Relaxed surfaces of Al (P4132)

Miller indices refer to the conventional cell with roughly a = 6.9 Å. A slab's termination, or an adsorbate's site, needn't be the most stable one. Unless it was free, the lattice is the bulk crystal's, which may come from another functional.

A (210) slab (Al80), relaxed in PBEsol:
80
Lattice="6.9354 0 0 0 15.5081 0 0 0 26.4293" pbc="T T F"
Al 4.836 10.206 7.181
Al 4.96 4.065 7.371
Al 0.378 8.954 7.486
Al 2.151 11.009 7.559
Al 4.275 12.906 7.642
Al 5.587 6.674 8.111
Al 2.99 5.671 8.254
Al 3.107 8.418 8.44
Al 5.873 1.829 8.541
Al 0.446 4.568 8.53
Al 6.416 14.503 8.49
Al 2.806 2.83 8.74
Al 3.833 0.014 8.758
Al 6.611 11.719 8.754
Al 1.999 13.338 9.172
Al 1.307 0.606 9.528
Al 0.944 7.126 9.643
Al 5.616 9.037 9.568
Al 3.82 11.022 9.677
Al 4.858 4.131 10.137
Al 1.353 9.884 10.141
Al 4.813 13.384 10.378
Al 0.425 2.859 10.645
Al 2.167 4.893 10.731
Al 4.293 6.817 10.668
Al 5.556 0.567 11.023
Al 0.361 13.934 11.404
Al 2.99 15.04 11.413
Al 3.104 2.276 11.519
Al 6.09 11.152 11.471
Al 3.843 9.345 11.842
Al 2.567 12.197 11.802
Al 6.595 5.461 11.889
Al 6.588 8.233 11.855
Al 2.117 7.104 12.444
Al 5.606 2.824 12.632
Al 0.855 0.93 12.716
Al 3.847 4.786 12.767
Al 1.377 9.937 12.907
Al 4.829 13.401 13.12
Al 1.361 3.657 13.309
Al 4.845 7.122 13.522
Al 4.322 0.621 13.714
Al 0.38 12.273 13.662
Al 2.139 14.235 13.798
Al 5.585 9.955 13.985
Al 3.128 11.598 14.54
Al 6.035 4.862 14.627
Al 0.376 7.714 14.588
Al 3.12 8.826 14.574
Al 6.571 14.783 14.91
Al 6.458 2.019 15.017
Al 3.829 3.125 15.025
Al 2.622 5.907 14.958
Al 2.088 0.984 15.406
Al 5.635 12.166 15.698
Al 0.825 10.242 15.761
Al 3.892 14.2 15.784
Al 1.345 3.675 16.052
Al 4.821 7.175 16.288
Al 1.39 12.928 16.292
Al 0.352 6.037 16.753
Al 4.412 9.933 16.786
Al 4.774 0.945 16.901
Al 2.148 8.022 16.861
Al 5.466 3.721 17.257
Al 0.366 1.537 17.671
Al 3.144 5.34 17.675
Al 6.274 14.229 17.689
Al 2.948 2.556 17.939
Al 3.914 12.491 17.899
Al 2.405 15.23 17.888
Al 6.575 8.641 17.99
Al 6.458 11.388 18.175
Al 2.119 10.385 18.319
Al 0.807 4.152 18.787
Al 5.619 6.05 18.87
Al 3.846 8.105 18.943
Al 1.492 12.994 19.058
Al 1.368 6.853 19.248

A (221) slab (Al100), relaxed in PBEsol with the first 30 atoms held:
100
Lattice="9.8082 0 0 4.9041 14.7123 0 0 0 25.3143" pbc="T T F"
Al 2.105 1.465 10.591
Al 7.883 13.544 10.593
Al 4.904 0.642 10.674
Al 8.929 7.935 10.842
Al 5.251 4.966 11.093
Al 9.281 1.169 11.419
Al 10.503 12.669 11.584
Al 4.377 9.457 11.748
Al 10.155 5.66 12.075
Al 4.025 2.691 12.325
Al 9.808 9.984 12.493
Al 7.009 9.161 12.576
Al 7.883 11.794 12.575
Al 6.662 1.226 12.74
Al 8.235 3.617 12.653
Al 7.356 6.248 12.656
Al 6.13 14.126 12.663
Al 1.226 3.038 12.816
Al 12.26 10.916 12.823
Al 13.139 13.548 12.827
Al 2.979 5.37 12.904
Al 11.913 8.004 12.903
Al 4.904 7.181 12.986
Al 8.929 14.474 13.154
Al 5.251 11.504 13.404
Al 9.281 7.707 13.731
Al 5.598 4.495 13.895
Al 9.281 1.284 14.06
Al 10.155 12.199 14.386
Al 4.025 9.23 14.637
Al 9.352 11.037 7.199
Al 5.687 14.558 7.402
Al 8.85 4.238 7.814
Al 4.889 11.754 7.843
Al 12.815 13.626 7.781
Al 5.115 7.068 7.935
Al 12.286 7.828 7.954
Al 11.92 10.79 8.027
Al 6.124 1.041 8.142
Al 1.593 2.739 8.076
Al 3.187 5.136 8.074
Al 7.829 6.871 8.107
Al 7.41 12.547 8.103
Al 6.133 4.555 8.238
Al 3.362 0.448 8.276
Al 9.798 8.698 8.284
Al 7.064 9.609 8.304
Al 8.82 1.497 8.549
Al 10.224 13.1 8.785
Al 4.37 9.418 9.015
Al 4.3 2.857 9.195
Al 10.481 6.096 9.235
Al 5.169 13.733 9.941
Al 8.982 10.822 10.01
Al 9.81 3.452 10.245
Al 6.924 2.65 10.338
Al 7.877 5.283 10.265
Al 13.103 11.763 10.337
Al 12.266 14.402 10.327
Al 6.178 7.633 10.415
Al 11.574 9.314 10.413
Al 2.471 4.334 10.539
Al 3.375 6.995 10.467
Al 6.169 11.179 10.467
Al 2.091 0.97 14.83
Al 4.882 1.786 14.805
Al 2.947 3.644 14.921
Al 7.381 12.829 14.945
Al 11.037 5.904 15.011
Al 6.687 7.81 15.043
Al 8.259 10.168 14.998
Al 7.354 2.748 15.122
Al 8.271 5.338 15.14
Al 11.058 9.538 15.084
Al 12.799 11.87 15.196
Al 4.901 13.708 15.205
Al 11.903 14.527 15.209
Al 4.015 6.324 15.456
Al 10.156 3.297 15.837
Al 5.565 11.115 16.318
Al 9.26 14.285 16.27
Al 9.257 7.716 16.431
Al 5.273 4.053 16.658
Al 8.975 1.051 16.966
Al 3.232 1.95 17.162
Al 11.943 7.552 17.168
Al 4.904 8.444 17.164
Al 11.007 12.475 17.198
Al 6.154 1.447 17.315
Al 6.556 14.249 17.328
Al 2.447 4.542 17.439
Al 6.979 6.362 17.42
Al 12.763 10.275 17.351
Al 8.192 11.944 17.36
Al 7.392 9.314 17.506
Al 7.871 3.617 17.613
Al 13.672 13.033 17.627
Al 9.777 5.455 17.678
Al 10.075 9.947 17.658
Al 4.395 6.112 18.247

A (110) slab (Al60), relaxed in PBEsol with the first 23 atoms held:
60
Lattice="6.9354 0 0 0 9.8082 0 0 0 28.1006" pbc="T T F"
Al 0.867 3.678 11.332
Al 6.069 8.05 11.864
Al 2.601 9.114 11.864
Al 4.335 3.678 12.396
Al 4.826 0.879 12.743
Al 3.844 6.477 12.743
Al 2.106 1.925 13.09
Al 6.563 5.431 13.09
Al 0.372 0 13.617
Al 1.361 7.356 13.617
Al 6.559 2.799 13.969
Al 2.11 4.557 13.969
Al 5.578 7.703 14.663
Al 3.092 9.461 14.663
Al 3.84 2.452 15.015
Al 4.829 4.904 15.015
Al 5.574 0.527 15.542
Al 3.095 6.829 15.542
Al 1.358 1.573 15.889
Al 0.376 5.783 15.889
Al 0.867 8.582 16.236
Al 6.069 3.146 16.768
Al 2.601 4.21 16.768
Al 5.727 3.244 7.304
Al 2.942 4.112 7.304
Al 4.335 8.582 7.644
Al 6.415 0.539 7.973
Al 3.78 1.505 7.966
Al 4.89 5.852 7.966
Al 2.254 6.817 7.973
Al 1.246 2.399 8.583
Al 0.488 4.957 8.583
Al 6.67 7.755 9.024
Al 2 9.409 9.024
Al 5.546 2.735 9.979
Al 3.123 4.621 9.979
Al 4.829 0.001 10.126
Al 3.84 7.356 10.126
Al 2.99 1.902 10.613
Al 5.68 5.455 10.613
Al 0.371 0.84 10.965
Al 1.363 6.516 10.965
Al 4.335 8.582 17.323
Al 3.842 1.541 17.664
Al 4.827 5.815 17.664
Al 6.515 0.513 18.007
Al 2.154 6.843 18.007
Al 1.368 2.442 18.466
Al 0.366 4.914 18.466
Al 6.537 7.701 18.9
Al 2.132 9.463 18.9
Al 5.514 2.856 19.527
Al 3.155 4.501 19.527
Al 4.83 0.019 20.078
Al 3.839 7.337 20.078
Al 3.014 1.912 20.538
Al 5.656 5.444 20.538
Al 0.398 0.944 20.644
Al 1.336 6.413 20.644
Al 0.867 3.678 20.94

A (211) slab (Al80), relaxed in PBEsol:
80
Lattice="9.8082 0 0 0 12.0125 0 0 0 25.0324" pbc="T T F"
Al 8.196 10.544 7.006
Al 8.971 1.223 7.122
Al 1.051 11.162 7.233
Al 5.51 9.645 7.424
Al 7.635 7.976 7.746
Al 0.003 3.692 7.776
Al 3.66 11.589 7.815
Al 2.497 8.843 7.966
Al 6.443 0.228 8.13
Al 2.583 4.338 8.154
Al 0.755 6.666 8.196
Al 7.866 5.447 8.304
Al 1.66 1.539 8.579
Al 4.35 2.106 8.697
Al 7.169 2.761 8.699
Al 9.738 9.223 8.898
Al 5.21 4.696 8.997
Al 9.195 11.826 9.403
Al 3.264 6.561 9.686
Al 7.033 9.917 9.698
Al 4.277 9.208 9.923
Al 6.081 7.126 9.969
Al 1.935 10.944 9.962
Al 9.439 2.441 10.272
Al 0.615 4.961 10.283
Al 4.801 11.789 10.337
Al 8.805 7.179 10.486
Al 3.033 3.803 10.762
Al 7.497 4.601 10.867
Al 1.661 8.373 10.981
Al 7.279 0.471 11.073
Al 5.584 2.619 11.133
Al 2.76 1.228 11.293
Al 8.974 9.9 11.597
Al 5 5.253 11.876
Al 0.211 0.403 12.039
Al 4.331 7.795 12.225
Al 6.082 9.961 12.299
Al 3.206 10.436 12.301
Al 2.187 5.923 12.401
Al 7.091 7.091 12.631
Al 8.11 2.578 12.731
Al 1.178 3.052 12.733
Al 9.235 5.218 12.808
Al 5.115 0.598 12.993
Al 0.096 7.761 13.156
Al 4.07 3.114 13.436
Al 7.664 11.786 13.74
Al 0.68 10.395 13.899
Al 2.375 0.53 13.959
Al 6.565 4.641 14.051
Al 2.593 8.413 14.165
Al 7.937 9.21 14.27
Al 3.901 5.835 14.547
Al 9.705 1.225 14.695
Al 5.519 8.052 14.75
Al 4.535 10.573 14.761
Al 6.839 2.07 15.07
Al 9.181 3.806 15.11
Al 1.177 5.887 15.064
Al 2.128 3.097 15.335
Al 8.168 6.453 15.346
Al 4.291 1.188 15.63
Al 0.306 8.318 16.035
Al 4.834 3.791 16.135
Al 2.265 10.252 16.333
Al 9.254 10.907 16.335
Al 6.564 11.475 16.453
Al 2.962 7.567 16.729
Al 5.659 6.348 16.836
Al 1.538 0.773 16.902
Al 7.487 8.676 16.878
Al 7.401 4.17 17.066
Al 8.565 1.425 17.218
Al 2.731 5.038 17.287
Al 4.907 9.321 17.256
Al 0.606 3.368 17.608
Al 5.956 1.851 17.8
Al 4.067 11.791 17.91
Al 3.292 2.469 18.027

A (211) slab (Al80), relaxed in PBEsol with the first 32 atoms held:
80
Lattice="9.8082 0 0 0 12.0125 0 0 0 25.0423" pbc="T T F"
Al 1.226 1.936 10.393
Al 9.281 11.797 10.396
Al 7.009 9.944 10.499
Al 8.235 2.503 10.593
Al 3.331 6.507 10.806
Al 2.105 11.078 10.9
Al 6.13 7.074 11.007
Al 4.377 9.224 11.004
Al 0.347 4.505 11.301
Al 4.904 11.797 11.308
Al 8.929 7.074 11.608
Al 2.979 3.789 11.811
Al 7.356 0.356 12.115
Al 5.598 2.503 12.115
Al 7.356 4.649 12.115
Al 1.758 8.509 12.115
Al 2.979 1.216 12.419
Al 8.929 9.944 12.623
Al 0.347 0.501 12.93
Al 4.904 5.22 12.923
Al 4.377 7.793 13.227
Al 6.13 9.944 13.224
Al 2.105 5.94 13.331
Al 3.331 10.511 13.424
Al 8.235 2.503 13.638
Al 7.009 7.074 13.731
Al 1.226 3.07 13.838
Al 9.281 5.22 13.835
Al 5.251 0.501 14.132
Al 0 7.793 14.139
Al 4.025 3.07 14.439
Al 7.883 11.797 14.643
Al 8.866 6.043 7.134
Al 4.892 1.231 7.33
Al 0.29 8.531 7.418
Al 4.364 3.843 7.475
Al 6.182 5.933 7.696
Al 2.173 1.818 7.799
Al 9.16 1.153 8.011
Al 3.514 6.401 8.004
Al 6.949 3.019 8.145
Al 8.286 10.527 8.079
Al 9.783 3.735 8.205
Al 1.276 11.157 8.243
Al 5.269 8.528 8.51
Al 4.073 11.089 8.748
Al 7.854 7.852 8.913
Al 2.532 8.735 9.008
Al 2.38 4.283 9.237
Al 6.678 0.479 9.284
Al 0.769 6.524 9.37
Al 7.971 5.19 9.626
Al 4.073 2.008 9.84
Al 5.234 4.583 10.078
Al 0.055 9.22 10.111
Al 2.465 0.674 14.921
Al 2.465 8.347 14.943
Al 0.732 10.524 14.916
Al 6.622 4.504 14.968
Al 7.886 9.214 15.218
Al 3.968 5.91 15.421
Al 9.758 1.275 15.79
Al 5.267 8.469 15.754
Al 1.241 5.976 16.03
Al 6.972 1.94 16.205
Al 9.323 3.845 16.18
Al 8.249 6.511 16.228
Al 3.437 10.444 16.426
Al 2.131 2.965 16.621
Al 6.164 11.027 16.625
Al 4.34 1.067 16.819
Al 0.315 8.542 16.93
Al 4.848 3.688 17.035
Al 8.902 11.016 17.195
Al 1.685 0.156 17.496
Al 2.997 7.875 17.522
Al 5.579 6.439 17.591
Al 7.288 4.358 17.73
Al 7.307 8.666 17.773
Al 2.986 5.258 18

A (310) slab (Al100), relaxed in PBEsol:
100
Lattice="6.9354 0 0 0 21.9318 0 0 0 24.7316" pbc="T T F"
Al 4.915 18.941 7.087
Al 6.219 11.031 7.38
Al 6.268 13.75 7.512
Al 5.356 8.22 7.621
Al 4.937 2.991 7.704
Al 0.526 1.911 7.943
Al 2.386 7.04 7.925
Al 3.563 10.111 7.905
Al 1.882 12.401 8.018
Al 3.722 14.802 8.007
Al 5.806 16.568 7.956
Al 2.293 4.047 8.117
Al 5.559 21.451 8.125
Al 2.963 20.398 8.195
Al 2.707 17.532 8.3
Al 0.399 19.289 8.309
Al 4.638 5.653 8.428
Al 1.037 9.336 8.382
Al 3.147 1.159 8.716
Al 1.175 15.166 8.745
Al 4.57 12.352 9.034
Al 6.767 4.233 9.508
Al 6.791 6.998 9.511
Al 0.938 21.633 9.741
Al 4.817 18.585 9.836
Al 5.685 1.555 9.951
Al 3.86 8.114 10.05
Al 5.778 10.018 9.968
Al 0.213 12.68 10.199
Al 5.438 14.881 10.223
Al 0.383 17.267 10.155
Al 3.901 3.514 10.271
Al 2.202 5.748 10.348
Al 2.562 10.901 10.402
Al 2.849 13.825 10.445
Al 2.138 19.269 10.545
Al 1.46 2.275 10.719
Al 4.328 21.171 10.722
Al 3.031 16.545 10.939
Al 1.324 8.537 11.086
Al 4.988 5.768 11.252
Al 6.573 19.649 11.724
Al 4.763 12.045 11.82
Al 0.743 14.996 11.86
Al 6.611 0.456 12.143
Al 6.183 3.389 12.105
Al 5.525 16.934 12.069
Al 5.636 8.358 12.231
Al 0.312 10.75 12.172
Al 3.928 1.551 12.255
Al 0.46 6.125 12.476
Al 2.168 21.25 12.501
Al 2.716 4.288 12.627
Al 3.143 7.22 12.589
Al 3.78 18.858 12.56
Al 2.057 12.674 12.663
Al 4.211 14.612 12.872
Al 1.295 17.563 12.912
Al 3.105 9.959 13.008
Al 1.52 1.909 13.48
Al 4.792 21.071 13.645
Al 6.499 13.063 13.792
Al 4.928 5.401 14.012
Al 0.86 8.437 14.01
Al 5.606 10.339 14.187
Al 6.317 15.783 14.287
Al 6.03 18.707 14.33
Al 5.67 1.928 14.383
Al 0.433 4.162 14.46
Al 1.971 14.727 14.509
Al 3.681 16.928 14.532
Al 3.851 12.341 14.577
Al 0.393 21.494 14.682
Al 2.218 6.121 14.78
Al 2.31 19.59 14.763
Al 1.349 11.023 14.896
Al 4.405 7.975 14.99
Al 3.323 0.678 15.221
Al 3.299 3.443 15.224
Al 1.102 17.255 15.698
Al 6.614 6.517 16.016
Al 4.643 14.442 15.987
Al 1.171 2.023 16.303
Al 3.866 10.319 16.423
Al 6.174 12.076 16.432
Al 4.504 20.272 16.35
Al 6.431 9.21 16.536
Al 5.761 3.629 16.615
Al 2.091 8.157 16.606
Al 0.255 14.806 16.725
Al 5.35 17.207 16.714
Al 5.854 0.636 16.807
Al 3.994 5.765 16.789
Al 2.338 13.04 16.776
Al 0.095 19.497 16.827
Al 1.47 4.685 17.027
Al 1.888 21.388 17.111
Al 2.801 15.858 17.22
Al 2.751 18.577 17.352
Al 1.448 10.667 17.644

A (221) slab (Al100), relaxed in PBEsol with the first 36 atoms held:
100
Lattice="9.8082 0 0 4.9041 14.7123 0 0 0 25.1529" pbc="T T F"
Al 2.452 1.344 10.509
Al 11.034 9.222 10.516
Al 8.235 13.425 10.506
Al 6.662 11.034 10.593
Al 7.356 6.012 10.676
Al 8.235 8.644 10.68
Al 11.034 12.846 10.669
Al 7.883 0.466 10.757
Al 9.808 2.276 10.839
Al 7.009 3.099 10.756
Al 4.025 9.569 11.007
Al 10.155 6.6 11.257
Al 4.377 2.803 11.584
Al 5.598 14.304 11.748
Al 9.281 11.092 11.913
Al 5.251 7.295 12.239
Al 8.929 4.326 12.49
Al 11.913 10.795 12.741
Al 4.904 11.618 12.658
Al 12.787 13.429 12.74
Al 6.13 1.049 12.828
Al 3.331 5.251 12.817
Al 12.26 7.883 12.821
Al 1.758 2.861 12.904
Al 3.331 0.47 12.991
Al 6.13 4.673 12.981
Al 7.356 12.551 12.988
Al 7.883 7.005 13.069
Al 7.009 9.638 13.068
Al 9.808 8.815 13.15
Al 8.929 1.396 13.319
Al 10.155 13.139 13.569
Al 4.377 9.342 13.895
Al 10.503 6.13 14.06
Al 4.377 2.918 14.225
Al 5.251 13.833 14.551
Al 9.118 4.388 6.971
Al 4.459 12.691 7.375
Al 5.682 1.471 7.545
Al 3 0.556 7.966
Al 3.968 5.864 7.954
Al 9.802 13.391 8.032
Al 9.991 8.624 8.103
Al 7.371 9.452 8.147
Al 1.221 2.765 8.238
Al 6.499 4.333 8.196
Al 11.025 6.052 8.23
Al 8.081 6.708 8.154
Al 2.902 8.499 8.223
Al 7.028 12.444 8.201
Al 12.328 14.214 8.263
Al 8.276 2.139 8.393
Al 4.883 10.335 8.458
Al 11.975 11.266 8.511
Al 3.929 3.127 8.706
Al 0.406 0.079 8.932
Al 9.28 11.03 9.175
Al 5.561 7.729 9.367
Al 9.24 4.536 9.638
Al 5.177 0.688 10.096
Al 13.877 12.493 10.18
Al 4.899 5.095 10.397
Al 2.947 6.925 10.389
Al 2.068 4.282 10.5
Al 8.959 10.854 14.837
Al 7.01 2.591 15
Al 9.793 3.419 14.991
Al 7.875 5.267 15.061
Al 6.153 7.523 15.139
Al 12.285 14.446 15.124
Al 11.581 9.487 15.169
Al 13.192 11.793 15.187
Al 2.457 4.385 15.296
Al 3.447 6.937 15.255
Al 6.162 11.162 15.25
Al 4.899 0.625 15.375
Al 2.075 1.451 15.371
Al 7.894 13.495 15.369
Al 9.003 7.931 15.691
Al 5.355 4.885 16.091
Al 9.248 1.207 16.476
Al 10.458 12.695 16.497
Al 4.297 9.309 16.599
Al 10.155 5.676 16.871
Al 4.043 2.673 17.13
Al 7.012 9.179 17.25
Al 8.114 3.631 17.343
Al 11.738 7.952 17.419
Al 9.751 9.953 17.363
Al 6.09 14.077 17.358
Al 6.551 1.177 17.496
Al 1.243 3.095 17.494
Al 7.515 6.341 17.53
Al 7.854 11.873 17.532
Al 13.059 13.547 17.54
Al 12.241 10.892 17.693
Al 2.983 5.311 17.761
Al 4.964 7.079 17.826
Al 5.128 11.552 17.806
Al 8.767 14.644 17.795

A (110) slab (Al60), relaxed in PBEsol:
60
Lattice="6.9354 0 0 0 9.8082 0 0 0 28.6323" pbc="T T F"
Al 2.955 9.001 7.535
Al 4.305 3.686 7.666
Al 3.78 6.404 7.894
Al 4.864 0.947 8.037
Al 6.386 5.431 8.03
Al 2.216 1.933 8.082
Al 0.445 0.036 8.602
Al 1.194 7.277 8.607
Al 6.634 2.886 9.054
Al 1.999 4.549 9.051
Al 5.502 7.828 9.558
Al 4.792 4.967 10.138
Al 3.841 2.504 10.167
Al 3.098 9.617 10.171
Al 3.007 6.895 10.573
Al 5.676 0.601 10.653
Al 1.331 1.677 10.962
Al 0.297 5.835 10.957
Al 0.739 8.576 11.299
Al 2.545 4.293 11.836
Al 6.066 3.183 11.861
Al 4.456 8.526 12.372
Al 3.883 1.526 12.731
Al 4.82 5.778 12.755
Al 6.603 0.543 13.115
Al 2.104 6.858 13.06
Al 1.4 2.477 13.598
Al 0.369 4.93 13.604
Al 6.572 7.694 14.009
Al 2.155 9.46 13.975
Al 3.104 4.566 14.623
Al 5.623 2.8 14.658
Al 3.836 7.33 15.028
Al 4.868 9.783 15.034
Al 3.136 1.909 15.517
Al 5.571 5.402 15.572
Al 0.415 0.926 15.901
Al 1.352 6.482 15.878
Al 0.988 3.735 16.26
Al 6.013 7.968 16.796
Al 2.598 9.078 16.772
Al 4.206 3.685 17.333
Al 4.799 0.775 17.67
Al 3.764 6.425 17.675
Al 2.209 1.851 17.979
Al 6.475 5.365 18.06
Al 6.566 2.643 18.461
Al 1.325 7.293 18.494
Al 0.373 9.756 18.466
Al 2.034 4.432 19.074
Al 5.467 7.711 19.581
Al 3.167 9.374 19.578
Al 3.913 2.416 20.03
Al 4.662 4.983 20.025
Al 5.684 0.519 20.55
Al 1.396 1.505 20.596
Al 2.919 6.829 20.602
Al 0.312 5.856 20.738
Al 0.837 8.575 20.966
Al 6.422 3.259 21.097

A (211) slab (Al80), relaxed in PBEsol with the first 33 atoms held:
80
Lattice="9.8082 0 0 0 12.0125 0 0 0 25.5497" pbc="T T F"
Al 8.929 9.944 10.603
Al 0.347 0.501 10.91
Al 4.904 5.22 10.903
Al 4.377 7.793 11.207
Al 6.13 9.944 11.204
Al 2.105 5.94 11.311
Al 3.331 10.511 11.405
Al 8.235 2.503 11.618
Al 7.009 7.074 11.712
Al 1.226 3.07 11.818
Al 9.281 5.22 11.815
Al 5.251 0.501 12.112
Al 0 7.793 12.119
Al 4.025 3.07 12.419
Al 7.883 11.797 12.623
Al 2.452 0.645 12.927
Al 6.662 4.505 12.927
Al 2.452 8.364 12.927
Al 0.694 10.511 12.927
Al 7.883 9.224 13.231
Al 4.025 5.94 13.434
Al 0 1.216 13.734
Al 5.251 8.509 13.741
Al 9.281 3.789 14.038
Al 1.226 5.94 14.036
Al 7.009 1.936 14.142
Al 8.235 6.507 14.236
Al 3.331 10.511 14.449
Al 2.105 3.07 14.543
Al 4.377 1.216 14.647
Al 6.13 11.078 14.65
Al 0.347 8.509 14.944
Al 4.904 3.789 14.951
Al 7.912 7.677 7.072
Al 2.382 4.337 7.279
Al 2.393 8.626 7.303
Al 7.899 5.042 7.527
Al 0.686 6.531 7.468
Al 3.895 2.048 7.867
Al 9.765 9.304 7.984
Al 5.199 4.479 8.12
Al 9.28 11.902 8.306
Al 1.22 1.986 8.49
Al 7.058 9.919 8.513
Al 8.278 2.502 8.639
Al 3.348 6.506 8.82
Al 2.098 11.054 8.847
Al 4.403 9.209 8.875
Al 6.139 7.044 9.023
Al 4.926 11.821 8.991
Al 0.337 4.497 9.313
Al 8.897 7.086 9.641
Al 2.972 3.791 9.844
Al 7.321 0.32 10.047
Al 5.617 2.474 10.107
Al 7.361 4.651 10.113
Al 1.729 8.514 10.08
Al 3.039 1.169 10.408
Al 8.94 11.04 15.211
Al 3.043 7.78 15.426
Al 5.682 6.467 15.67
Al 7.326 8.71 15.712
Al 1.754 0.526 15.772
Al 7.421 4.242 16.001
Al 2.935 5.158 16.201
Al 8.996 1.931 16.298
Al 0.36 4.469 16.55
Al 4.821 9.349 16.63
Al 6.199 1.803 16.796
Al 2.025 9.992 16.907
Al 3.377 2.489 16.975
Al 4.225 11.883 17.049
Al 8.402 6.543 17.077
Al 7.022 11.051 17.326
Al 1.282 7.107 17.372
Al 5.222 4.478 17.642
Al 9.232 9.158 17.643
Al 9.756 11.768 17.701
Al 4.046 7.012 17.941
Al 6.61 8.17 18.266

A (311) slab (Al100), relaxed in PBEsol with the first 37 atoms held:
100
Lattice="9.8082 0 0 4.9041 16.2651 0 0 0 24.1529" pbc="T T F"
Al 4.377 7.552 10.172
Al 7.883 15.685 10.172
Al 8.929 5.329 10.393
Al 11.913 9.395 10.393
Al 11.034 12.31 10.393
Al 7.356 2.853 10.47
Al 5.251 14.891 10.55
Al 8.235 12.833 10.689
Al 4.904 10.033 10.92
Al 11.566 6.654 11.142
Al 4.904 3.275 11.365
Al 8.235 0.474 11.596
Al 10.155 14.682 11.734
Al 7.356 10.455 11.814
Al 1.226 0.998 11.892
Al 2.105 3.913 11.892
Al 8.929 7.979 11.892
Al 4.377 5.756 12.112
Al 12.787 13.888 12.112
Al 5.598 12.568 12.188
Al 9.281 3.116 12.263
Al 12.787 11.249 12.263
Al 4.025 0.893 12.484
Al 7.009 4.959 12.484
Al 6.13 7.874 12.484
Al 10.155 10.455 12.641
Al 7.356 14.682 12.561
Al 3.331 8.398 12.78
Al 9.808 5.597 13.011
Al 6.662 2.218 13.233
Al 4.904 15.104 13.456
Al 8.235 12.303 13.687
Al 5.251 10.246 13.825
Al 2.452 6.019 13.905
Al 4.025 3.543 13.983
Al 11.034 12.827 13.983
Al 11.913 15.742 13.983
Al 4.857 12.256 7.213
Al 11.449 15.809 7.329
Al 2.403 3.047 7.642
Al 8.215 9.258 7.59
Al 5.576 7.84 7.734
Al 14.092 14.802 7.745
Al 3.966 0.616 7.837
Al 11.916 12.81 7.765
Al 7.939 6.449 7.871
Al 11.02 10.007 7.869
Al 9.052 11.929 7.904
Al 7.922 3.783 8.024
Al 10.631 5.23 8.218
Al 2.607 7.439 8.171
Al 3.937 9.969 8.282
Al 1.213 0.49 8.355
Al 6.872 13.791 8.38
Al 5.239 3.015 8.489
Al 8.318 1.073 8.623
Al 9.711 14.349 8.752
Al 6.605 11.033 9.003
Al 9.899 7.729 9.187
Al 3.388 4.95 9.491
Al 10.154 2.865 9.637
Al 12.258 14.856 9.744
Al 6.168 5.41 9.752
Al 4.048 12.475 9.838
Al 7.098 8.268 9.952
Al 9.273 10.23 10.025
Al 5.634 0.714 10.124
Al 2.967 2.082 10.065
Al 9.23 1.314 14.181
Al 7.939 9.509 14.193
Al 7.86 6.81 14.284
Al 10.529 8.153 14.25
Al 9.272 14.924 14.348
Al 2.169 0.603 14.44
Al 4.058 12.666 14.527
Al 1.251 3.458 14.627
Al 5.208 6.047 14.737
Al 12.198 10.27 14.714
Al 8.282 3.932 14.875
Al 4.976 1.168 15.185
Al 6.634 14.101 15.352
Al 3.33 7.871 15.755
Al 9.784 10.685 15.822
Al 10.131 5.859 15.878
Al 6.09 8.383 15.944
Al 6.924 11.367 16.006
Al 13.764 15.199 16.077
Al 7.489 1.476 16.21
Al 5.705 3.669 16.158
Al 3.019 5.135 16.361
Al 9.106 13.19 16.444
Al 3.018 2.451 16.514
Al 8.803 8.229 16.49
Al 4.347 10.399 16.508
Al 11.014 15.191 16.51
Al 0.593 1.181 16.625
Al 11.98 12.467 16.561
Al 7.294 5.832 16.708
Al 8.201 15.891 16.789
Al 4.9 12.918 17.169

A (210) slab (Al80), relaxed in PBEsol:
80
Lattice="6.9354 0 0 0 15.5081 0 0 0 25.9934" pbc="T T F"
Al 6.253 14.292 6.8
Al 3.69 15.157 6.949
Al 6.464 11.686 7.318
Al 2.006 13.055 7.59
Al 3.045 2.188 7.728
Al 5.806 8.963 7.701
Al 1.034 0.398 7.856
Al 3.855 10.888 7.872
Al 1.362 7.428 8.165
Al 4.867 4.035 8.368
Al 1.361 10.122 8.523
Al 2.244 4.922 8.629
Al 0.493 2.909 8.704
Al 4.694 13.293 8.728
Al 4.268 6.879 8.795
Al 5.381 0.863 8.908
Al 2.931 15.149 9.629
Al 0.286 13.813 9.659
Al 6.629 5.586 9.772
Al 5.943 11.034 9.944
Al 6.583 8.306 10.151
Al 3.814 9.31 10.16
Al 2.615 12.153 10.172
Al 2.979 2.271 10.417
Al 0.58 0.851 10.808
Al 5.678 2.947 10.767
Al 3.857 4.874 10.845
Al 2.108 7.027 10.783
Al 1.378 9.917 11.3
Al 1.287 4.058 11.4
Al 4.86 13.359 11.438
Al 4.85 7.138 11.734
Al 4.553 0.565 11.841
Al 0.396 12.258 11.992
Al 2.144 14.275 11.982
Al 5.612 9.82 12.476
Al 6.077 4.992 12.757
Al 3.176 11.565 12.836
Al 0.396 7.685 12.94
Al 3.116 8.734 12.898
Al 6.584 2.122 13.095
Al 3.864 3.171 13.053
Al 2.61 5.864 13.236
Al 6.644 14.799 13.157
Al 2.145 1.036 13.518
Al 5.612 12.089 14.011
Al 3.864 14.106 14.001
Al 1.085 10.29 14.152
Al 1.383 3.717 14.26
Al 4.755 6.798 14.594
Al 1.392 13.005 14.555
Al 4.846 0.938 14.693
Al 0.389 5.982 15.148
Al 5.575 3.829 15.21
Al 2.21 7.909 15.226
Al 4.048 10.005 15.185
Al 6.447 8.584 15.577
Al 0.347 1.545 15.833
Al 3.115 2.55 15.842
Al 6.083 14.211 15.822
Al 2.476 15.33 16.049
Al 3.161 5.269 16.222
Al 3.754 12.551 16.334
Al 6.398 11.215 16.364
Al 1.913 9.993 17.085
Al 0.8 3.977 17.199
Al 3.96 7.946 17.289
Al 1.226 13.07 17.265
Al 5.712 5.934 17.364
Al 4.828 0.734 17.471
Al 1.4 6.821 17.626
Al 4.83 3.428 17.828
Al 4.502 10.458 18.138
Al 0.387 15.476 18.121
Al 2.338 1.893 18.293
Al 6.513 8.667 18.265
Al 5.474 13.309 18.404
Al 2.996 14.677 18.675
Al 0.222 11.207 19.045
Al 2.785 12.072 19.194
